Relaxed crystal structures

Na2HgS2 (C2/m), relaxed in r2SCAN:
{"group": "C2/m", "cell": {"a": 15.403, "b": 4.111, "c": 4.017, "beta": 82.36}, "sites": [["Hg", "2a", 0, 0, 0], ["S", "4i", 0.1445, 0, 0.7507], ["Na", "4i", 0.6691, 0, 0.249]]}

Na2HgS2 (C2/m), relaxed in r2SCAN:
{"group": "C2/m", "cell": {"a": 7.028, "b": 5.307, "c": 6.975, "beta": 105.18}, "sites": [["Hg", "2a", 0, 0, 0], ["S", "4i", 0.2862, 0, 0.2609], ["Na", "4i", 0.6965, 0, 0.3276]]}

Na2HgS2 (I4/mmm), relaxed in r2SCAN:
{"group": "I4/mmm", "cell": {"a": 5.195, "c": 13.384}, "sites": [["Na", "4d", 0, 0.5, 0.25], ["Hg", "2a", 0, 0, 0], ["S", "4e", 0, 0, 0.1724]]}

CsNaS (P63/mmc), relaxed in r2SCAN:
{"group": "P6_3/mmc", "cell": {"a": 4.755, "c": 9.902}, "sites": [["Cs", "2a", 0, 0, 0], ["S", "2c", "1/3", "2/3", 0.25], ["Na", "2d", "1/3", "2/3", 0.75]]}

Na2CdS2 (C2/m), relaxed in r2SCAN:
{"group": "C2/m", "cell": {"a": 7.007, "b": 4.931, "c": 6.754, "beta": 98.4}, "sites": [["Cd", "2a", 0, 0, 0], ["S", "4i", 0.2982, 0, 0.2314], ["Na", "4i", 0.6854, 0, 0.3434]]}

Na2CdS2 (P-1), relaxed in r2SCAN:
{"group": "P-1", "cell": {"a": 4.083, "b": 4.513, "c": 6.793, "alpha": 98.64, "beta": 95.23, "gamma": 70.11}, "sites": [["Cd", "1a", 0, 0, 0], ["S", "2i", 0.3286, 0.2682, 0.2336], ["Na", "2i", 0.6874, 0.6797, 0.3433]]}
